Relaxed structures from a DFT study of Ge on P's site at the perfect screw dislocation in GaP (F-43m)

They can include metastable forms and reference structures, such as a clean host or a free molecule. Learned potentials proposed many of the starting structures, and made any amorphous part.

The defect in the dipole's cell (Ga288GeP287, net moment 1 μB), relaxed in r2SCAN:
576
Lattice="20.4179 -18.8984 1.9269 19.8643 18.8984 -1.9277 0 0 15.4207" pbc="T T T"
Ga 28.944 9.839 -0.936
P 13.31 8.975 -0.715
P 26.704 9.102 -0.725
Ga 13.307 6.619 -0.646
Ga 15.532 9.781 -0.568
Ga 24.449 13.035 -0.569
P 17.797 5.886 -0.481
P 24.483 5.945 -0.541
Ga 20.018 6.695 -0.465
P 20.007 9.056 -0.504
Ga 22.232 9.864 -0.543
P 15.53 12.143 -0.532
P 22.223 12.227 -0.482
Ga 17.749 12.953 -0.446
Ga 17.826 3.528 -0.343
P 17.723 15.314 -0.298
Ga 19.938 16.136 -0.277
Ga 39.15 0.385 0.03
P 19.868 18.491 -0.023
Ga 5.562 0.458 0.098
Ga 28.858 0.533 0.215
P 24.704 -3.515 0.363
Ga 13.577 -2.843 0.366
Ga 26.929 -2.696 0.439
P 5.474 2.804 0.37
Ga 34.583 3.468 0.413
P 32.362 2.627 0.571
Ga 7.7 3.552 0.607
Ga 11.35 -6.052 0.742
P 11.395 -3.734 0.661
P 7.701 5.922 0.709
P 29.216 -6.707 0.793
Ga 30.079 6.689 0.869
P 9.941 9.031 0.945
P 30.083 9.052 0.945
Ga 9.933 6.667 1.026
P 9.089 -6.699 1.074
Ga 31.448 -5.94 1.153
Ge 31.336 -3.508 1.22
Ga 27.83 3.682 1.244
P 27.825 6.011 1.169
Ga 12.187 9.765 1.177
Ga 25.588 9.886 1.243
P 12.238 2.676 1.293
P 14.44 5.852 1.326
P 25.589 12.253 1.313
Ga 16.664 6.654 1.424
Ga 23.365 6.728 1.395
P 16.657 9.015 1.377
P 23.359 9.09 1.369
Ga 18.88 9.822 1.425
Ga 14.403 12.92 1.385
P 4.552 -3.499 1.524
Ga 6.765 -2.663 1.453
P 10.302 -0.553 1.501
P 25.629 2.8 1.517
Ga 14.455 3.491 1.468
P 21.142 5.918 1.47
P 18.869 12.184 1.476
Ga 21.09 12.993 1.47
Ga 33.688 -2.785 1.611
P 18.95 2.74 1.62
Ga 21.164 3.557 1.604
P 21.056 15.352 1.623
P 33.519 -0.436 1.847
Ga 12.441 0.352 1.843
Ga 25.589 0.428 1.818
P 16.824 -0.436 1.946
P 23.409 -0.379 1.904
Ga 2.196 0.421 1.93
Ga 19.029 0.387 1.894
Ga 35.771 0.37 1.942
P 6.684 -0.325 2.006
P 19.223 -16.157 2.205
Ga 21.439 -15.338 2.218
P 21.341 -3.547 2.196
Ga 16.888 -2.792 2.186
Ga 23.557 -2.726 2.23
P 21.416 -12.977 2.35
P 19.15 -6.716 2.345
Ga 21.372 -5.906 2.348
P 14.675 -3.605 2.312
P 35.731 2.717 2.297
Ga 4.361 3.586 2.309
Ga 16.936 -12.25 2.395
Ga 23.64 -12.172 2.421
P 16.932 -9.886 2.444
P 23.639 -9.808 2.448
Ga 19.158 -9.078 2.395
Ga 14.684 -5.964 2.442
P 14.708 -13.059 2.49
P 25.876 -6.636 2.498
P 28.177 -3.483 2.482
Ga 10.196 -2.801 2.498
Ga 25.867 -9.001 2.574
P 8.825 2.883 2.621
Ga 31.219 3.498 2.628
Ga 12.458 -9.107 2.653
P 12.462 -6.751 2.667
Ga 28.126 -5.862 2.665
P 31.222 5.869 2.726
Ga 28.885 0.577 2.841
Ga 8.743 0.563 2.896
Ga 28.949 9.856 2.922
P 11.08 5.867 3.021
P 32.608 -6.786 3.084
Ga 7.963 -5.861 3.062
P 28.965 2.895 3.124
Ga 11.078 3.495 3.119
Ga 26.709 6.743 3.147
P 26.711 9.104 3.143
P 7.986 -3.484 3.221
Ga 13.311 6.639 3.217
P 13.305 9.002 3.152
Ga 30.398 -2.691 3.331
P 24.485 5.95 3.317
Ga 15.532 9.793 3.29
Ga 22.23 9.858 3.312
P 15.525 12.155 3.327
Ga 24.447 13.027 3.28
Ga 24.504 3.59 3.433
P 17.79 5.875 3.374
Ga 20.013 6.688 3.388
P 20.006 9.05 3.35
P 22.222 12.22 3.371
Ga 17.746 12.962 3.413
P 34.836 -3.613 3.474
Ga 3.405 -2.724 3.509
P 15.59 2.699 3.454
P 22.29 2.778 3.548
Ga 17.813 3.514 3.513
Ga 37.043 -2.79 3.581
P 17.727 15.323 3.568
Ga 19.937 16.143 3.587
P 26.832 -0.323 3.73
P 3.264 -0.378 3.838
P 20.151 -0.406 3.842
P 36.962 -0.432 3.807
Ga 15.631 0.354 3.814
Ga 22.341 0.422 3.812
P 19.847 18.499 3.845
P 13.384 -0.46 3.916
Ga 5.445 0.428 3.919
Ga 32.584 0.368 3.923
Ga 39.169 0.39 3.854
P 22.564 -16.123 4.123
P 18.013 -3.582 4.125
Ga 20.225 -2.761 4.095
Ga 18.091 -15.376 4.162
P 24.722 -3.498 4.207
Ga 13.525 -2.81 4.219
P 5.487 2.798 4.226
P 18.068 -13.014 4.302
Ga 20.292 -12.205 4.285
P 20.286 -9.842 4.324
P 22.508 -6.671 4.298
Ga 18.033 -5.94 4.267
Ga 26.949 -2.66 4.274
P 30.429 -0.498 4.305
Ga 34.598 3.502 4.288
P 24.761 -12.953 4.354
Ga 15.816 -9.108 4.388
Ga 22.513 -9.035 4.359
P 15.813 -6.749 4.354
Ga 24.737 -5.862 4.383
Ga 13.591 -12.266 4.462
Ga 26.986 -12.166 4.524
P 13.592 -9.909 4.531
P 26.988 -9.807 4.526
P 11.278 -3.509 4.497
P 32.38 2.692 4.461
Ga 7.691 3.673 4.502
Ga 11.3 -5.903 4.591
P 7.686 6.003 4.577
Ga 29.226 -9.059 4.745
P 29.237 -6.696 4.661
Ga 30.074 6.673 4.717
P 9.944 9.049 4.803
P 30.08 9.04 4.793
P 9.08 -6.673 4.936
Ga 9.939 6.684 4.88
Ga 31.498 -6.049 4.993
P 27.841 5.932 5.035
P 31.556 -3.726 5.118
Ga 27.841 3.561 5.138
Ga 12.181 9.79 5.054
Ga 25.578 9.892 5.096
P 12.226 2.628 5.178
P 14.436 5.832 5.181
P 16.657 9.011 5.229
P 23.354 9.086 5.225
P 25.573 12.249 5.172
Ga 6.784 -2.699 5.282
Ga 14.448 3.464 5.333
P 21.138 5.919 5.324
Ga 16.661 6.646 5.279
Ga 23.36 6.724 5.251
Ga 18.882 9.821 5.279
P 18.874 12.184 5.328
Ga 14.406 12.926 5.254
Ga 21.096 12.997 5.323
P 4.559 -3.513 5.372
Ga 33.732 -2.837 5.415
P 25.618 2.806 5.371
Ga 8.715 0.521 5.513
P 18.949 2.74 5.47
Ga 21.163 3.56 5.454
P 21.071 15.358 5.475
Ga 25.708 0.458 5.639
P 33.782 -0.48 5.72
P 16.82 -0.444 5.74
Ga 19.015 0.385 5.717
P 6.577 -0.373 5.793
P 23.491 -0.365 5.753
Ga 2.191 0.422 5.816
Ga 35.934 0.368 5.8
Ga 12.352 0.316 5.912
Ga 16.879 -2.797 6.024
P 19.226 -16.156 6.054
Ga 21.441 -15.341 6.068
P 14.667 -3.614 6.135
P 21.359 -3.538 6.052
Ga 23.578 -2.714 6.087
P 35.759 2.71 6.147
Ga 4.359 3.586 6.149
P 21.419 -12.981 6.203
P 19.156 -6.709 6.204
Ga 21.38 -5.899 6.205
Ga 16.944 -12.237 6.254
Ga 23.642 -12.174 6.276
P 16.938 -9.875 6.305
P 23.636 -9.813 6.302
Ga 19.163 -9.07 6.253
Ga 14.681 -5.972 6.281
P 28.101 -3.509 6.338
P 14.718 -13.035 6.358
Ga 25.865 -9.022 6.425
P 25.86 -6.659 6.351
P 8.821 2.761 6.41
Ga 12.454 -9.113 6.474
P 12.453 -6.753 6.462
Ga 28.093 -5.875 6.517
Ga 31.181 3.508 6.514
Ga 10.195 -2.895 6.567
P 30.436 -0.555 6.595
P 31.206 5.876 6.588
Ga 28.944 9.839 6.774
Ga 7.943 -5.873 6.93
Ga 30.344 -2.887 6.909
P 10.289 -0.571 6.908
Ga 11.04 3.497 6.947
P 11.067 5.863 6.87
P 32.596 -6.749 6.991
P 28.961 2.771 7.046
Ga 26.701 6.749 6.973
P 13.311 8.982 6.997
P 26.704 9.102 6.985
P 7.946 -3.511 7.108
Ga 13.307 6.622 7.065
Ga 15.534 9.784 7.144
Ga 24.448 13.035 7.142
P 17.798 5.886 7.23
P 24.483 5.944 7.168
Ga 20.019 6.695 7.246
P 20.008 9.056 7.208
Ga 22.233 9.864 7.169
P 15.531 12.145 7.182
P 22.222 12.227 7.23
P 34.819 -3.613 7.346
P 15.617 2.703 7.314
Ga 24.5 3.583 7.303
Ga 17.751 12.955 7.266
Ga 37.026 -2.793 7.445
Ga 3.421 -2.716 7.36
P 22.282 2.775 7.4
Ga 17.827 3.527 7.368
P 17.731 15.315 7.417
Ga 19.941 16.136 7.437
Ga 32.501 0.328 7.566
Ga 22.332 0.419 7.636
P 3.346 -0.366 7.698
P 20.123 -0.403 7.683
P 26.717 -0.37 7.654
P 36.964 -0.439 7.722
Ga 15.792 0.361 7.665
Ga 39.159 0.388 7.74
P 19.871 18.491 7.689
P 13.641 -0.488 7.753
Ga 5.563 0.459 7.809
Ga 20.211 -2.758 7.941
P 22.559 -16.119 7.981
Ga 18.104 -15.367 8.018
P 17.996 -3.576 7.974
Ga 28.847 0.536 7.956
Ga 20.297 -12.204 8.139
Ga 18.023 -5.936 8.12
P 24.706 -3.514 8.074
Ga 13.577 -2.844 8.075
P 5.475 2.806 8.08
Ga 34.589 3.475 8.126
P 18.076 -13.01 8.156
P 24.763 -12.951 8.213
P 20.288 -9.844 8.178
Ga 15.806 -9.102 8.245
Ga 22.512 -9.038 8.215
P 15.8 -6.74 8.209
P 22.504 -6.678 8.155
Ga 24.73 -5.873 8.24
Ga 26.929 -2.696 8.161
Ga 13.578 -12.25 8.322
P 32.368 2.64 8.285
Ga 7.7 3.554 8.317
Ga 26.983 -12.147 8.409
P 13.573 -9.882 8.387
P 26.988 -9.791 8.396
P 11.394 -3.735 8.371
P 7.701 5.924 8.419
P 29.225 -6.675 8.515
Ga 11.35 -6.053 8.452
Ga 29.23 -9.046 8.606
Ga 30.078 6.689 8.58
Ga 9.933 6.668 8.736
P 9.939 9.035 8.656
P 30.083 9.052 8.655
P 9.089 -6.699 8.784
Ga 31.444 -5.906 8.866
P 27.824 6.01 8.879
Ga 12.179 9.78 8.877
P 31.424 -3.51 8.964
P 12.238 2.675 9.002
Ga 27.83 3.681 8.954
P 14.441 5.85 9.033
Ga 25.589 9.886 8.953
P 25.589 12.252 9.023
Ga 16.665 6.653 9.135
Ga 23.366 6.727 9.105
P 16.657 9.016 9.088
P 23.36 9.089 9.079
Ga 18.88 9.822 9.136
Ga 14.4 12.929 9.094
P 4.552 -3.499 9.237
Ga 6.765 -2.663 9.165
P 10.302 -0.554 9.212
P 25.628 2.8 9.226
Ga 14.455 3.488 9.177
P 21.143 5.917 9.18
P 18.866 12.183 9.189
Ga 21.088 12.993 9.182
Ga 33.668 -2.808 9.255
P 18.951 2.739 9.33
Ga 21.165 3.556 9.314
P 21.052 15.351 9.34
Ga 25.584 0.428 9.529
P 33.534 -0.456 9.552
P 23.404 -0.379 9.612
Ga 2.197 0.421 9.64
Ga 12.441 0.351 9.553
Ga 19.03 0.386 9.604
Ga 35.776 0.361 9.648
P 16.825 -0.437 9.655
P 6.684 -0.325 9.717
P 19.227 -16.155 9.915
Ga 21.441 -15.336 9.928
P 21.331 -3.549 9.901
Ga 16.889 -2.793 9.894
Ga 23.541 -2.727 9.934
P 14.675 -3.605 10.022
P 35.73 2.708 10.006
Ga 4.361 3.585 10.02
P 21.417 -12.977 10.06
Ga 16.937 -12.248 10.105
Ga 23.64 -12.172 10.131
Ga 19.157 -9.078 10.104
P 19.147 -6.717 10.055
Ga 21.368 -5.907 10.057
P 14.71 -13.055 10.201
P 16.932 -9.885 10.154
P 23.637 -9.809 10.158
P 25.866 -6.64 10.211
Ga 14.685 -5.964 10.152
P 28.123 -3.478 10.216
Ga 10.197 -2.801 10.209
Ga 25.863 -9.002 10.286
P 8.824 2.882 10.331
Ga 31.217 3.501 10.344
Ga 12.458 -9.107 10.364
P 12.462 -6.751 10.377
Ga 28.105 -5.857 10.385
P 31.221 5.871 10.437
Ga 28.873 0.578 10.55
Ga 8.743 0.562 10.606
Ga 28.95 9.856 10.632
P 11.079 5.864 10.729
P 32.597 -6.76 10.792
Ga 7.963 -5.861 10.772
P 28.963 2.895 10.837
Ga 11.078 3.493 10.827
P 13.301 9.002 10.848
P 7.987 -3.485 10.932
Ga 30.332 -2.788 10.942
Ga 13.31 6.638 10.919
Ga 26.709 6.743 10.857
P 26.711 9.104 10.853
P 24.485 5.95 11.027
Ga 15.527 9.794 10.998
Ga 22.23 9.857 11.023
P 15.514 12.158 11.038
Ga 24.447 13.026 10.99
Ga 24.504 3.59 11.143
P 17.791 5.874 11.084
Ga 20.013 6.687 11.098
P 20.006 9.049 11.061
P 22.222 12.218 11.082
Ga 17.737 12.961 11.124
P 34.805 -3.609 11.166
Ga 3.402 -2.725 11.223
P 15.591 2.698 11.163
Ga 17.813 3.513 11.224
Ga 37.017 -2.794 11.281
P 22.29 2.777 11.259
P 17.699 15.322 11.276
Ga 19.919 16.141 11.3
P 26.82 -0.323 11.441
P 3.262 -0.379 11.55
P 36.961 -0.436 11.518
Ga 15.632 0.353 11.525
Ga 22.34 0.422 11.523
P 13.384 -0.461 11.626
P 20.15 -0.407 11.553
Ga 5.444 0.425 11.63
Ga 32.584 0.362 11.615
Ga 39.166 0.386 11.564
P 19.841 18.496 11.557
P 22.564 -16.123 11.833
P 18.01 -3.582 11.835
Ga 20.221 -2.762 11.805
Ga 18.089 -15.379 11.872
P 24.678 -3.503 11.916
Ga 13.527 -2.81 11.93
P 30.439 -0.53 11.924
P 5.485 2.795 11.937
P 18.066 -13.018 12.012
Ga 20.29 -12.207 11.995
P 20.282 -9.846 12.034
P 22.498 -6.676 12.009
Ga 18.032 -5.941 11.978
Ga 26.884 -2.665 11.978
Ga 34.595 3.498 11.996
P 24.759 -12.955 12.065
Ga 15.815 -9.108 12.099
Ga 22.507 -9.039 12.069
P 15.812 -6.749 12.064
Ga 24.722 -5.866 12.093
Ga 13.591 -12.266 12.174
Ga 26.984 -12.17 12.235
P 13.592 -9.909 12.242
P 26.984 -9.812 12.237
P 11.28 -3.509 12.207
P 32.38 2.685 12.169
Ga 7.689 3.668 12.213
Ga 11.3 -5.903 12.302
P 7.683 5.997 12.287
P 29.226 -6.703 12.371
Ga 30.074 6.674 12.428
Ga 29.22 -9.064 12.458
P 9.94 9.036 12.511
P 30.08 9.041 12.504
P 9.081 -6.673 12.646
Ga 9.937 6.675 12.589
Ga 31.483 -6.047 12.714
P 27.841 5.934 12.746
P 31.506 -3.726 12.777
Ga 27.839 3.565 12.848
Ga 12.18 9.771 12.755
Ga 25.578 9.891 12.806
P 12.225 2.627 12.887
P 14.434 5.833 12.887
P 16.655 9.011 12.937
P 23.355 9.085 12.936
P 25.574 12.248 12.882
Ga 6.784 -2.699 12.992
Ga 14.447 3.465 13.041
P 21.138 5.918 13.035
Ga 16.659 6.646 12.988
Ga 23.36 6.723 12.962
Ga 18.88 9.82 12.988
P 18.871 12.184 13.036
Ga 14.387 12.92 12.968
Ga 21.094 12.995 13.032
P 4.559 -3.514 13.083
Ga 33.686 -2.845 13.106
P 25.616 2.81 13.083
Ga 8.715 0.52 13.223
P 18.949 2.74 13.181
Ga 21.163 3.559 13.165
P 21.065 15.357 13.182
P 33.772 -0.489 13.421
Ga 19.016 0.384 13.428
Ga 25.705 0.462 13.35
P 6.576 -0.374 13.504
P 16.82 -0.443 13.452
P 23.489 -0.364 13.465
Ga 2.186 0.419 13.527
Ga 35.923 0.361 13.507
Ga 12.353 0.316 13.622
Ga 16.88 -2.797 13.736
P 19.224 -16.159 13.765
Ga 21.438 -15.344 13.778
P 14.668 -3.613 13.846
P 21.347 -3.539 13.768
Ga 23.562 -2.714 13.799
P 21.416 -12.984 13.913
P 19.153 -6.711 13.916
Ga 21.376 -5.9 13.917
P 35.755 2.704 13.856
Ga 4.355 3.58 13.86
Ga 16.942 -12.239 13.964
Ga 23.638 -12.178 13.986
P 16.937 -9.877 14.015
P 23.63 -9.818 14.011
Ga 19.161 -9.072 13.963
Ga 14.682 -5.972 13.992
P 28.041 -3.515 14.006
P 14.717 -13.039 14.068
Ga 25.858 -9.029 14.136
P 25.849 -6.666 14.058
P 8.82 2.759 14.121
Ga 12.454 -9.113 14.185
P 12.453 -6.753 14.173
Ga 28.079 -5.882 14.225
P 30.408 -0.558 14.213
Ga 31.181 3.507 14.223
Ga 10.196 -2.895 14.277
P 31.207 5.875 14.298
Ga 7.943 -5.874 14.64
Ga 30.261 -2.877 14.554
P 10.29 -0.571 14.618
P 11.066 5.861 14.581
P 32.588 -6.781 14.694
Ga 11.039 3.495 14.658
Ga 26.701 6.75 14.684
P 7.947 -3.512 14.819
P 28.96 2.777 14.756
P 15.616 2.705 15.025
Ga 24.499 3.584 15.015
P 34.766 -3.617 15.059
Ga 3.417 -2.717 15.069
P 22.282 2.776 15.112
Ga 36.996 -2.795 15.16
Ga 32.471 0.306 15.253
Ga 22.332 0.42 15.349
P 3.344 -0.367 15.408
P 20.124 -0.402 15.396
P 26.72 -0.367 15.365
P 36.95 -0.44 15.434
Ga 15.791 0.363 15.376
P 13.64 -0.487 15.464
P 22.555 -16.124 15.692
Ga 18.101 -15.371 15.728
P 17.996 -3.575 15.688
Ga 20.21 -2.757 15.657
Ga 20.295 -12.206 15.849
Ga 18.023 -5.936 15.833
P 18.074 -13.013 15.866
P 24.757 -12.958 15.923
P 20.287 -9.845 15.889
Ga 22.511 -9.039 15.926
P 15.8 -6.74 15.921
P 22.504 -6.679 15.867
Ga 13.578 -12.251 16.032
Ga 15.806 -9.102 15.956
Ga 24.73 -5.874 15.95
Ga 26.977 -12.158 16.119
P 13.573 -9.883 16.098
P 26.978 -9.806 16.104
Ga 29.219 -9.066 16.312
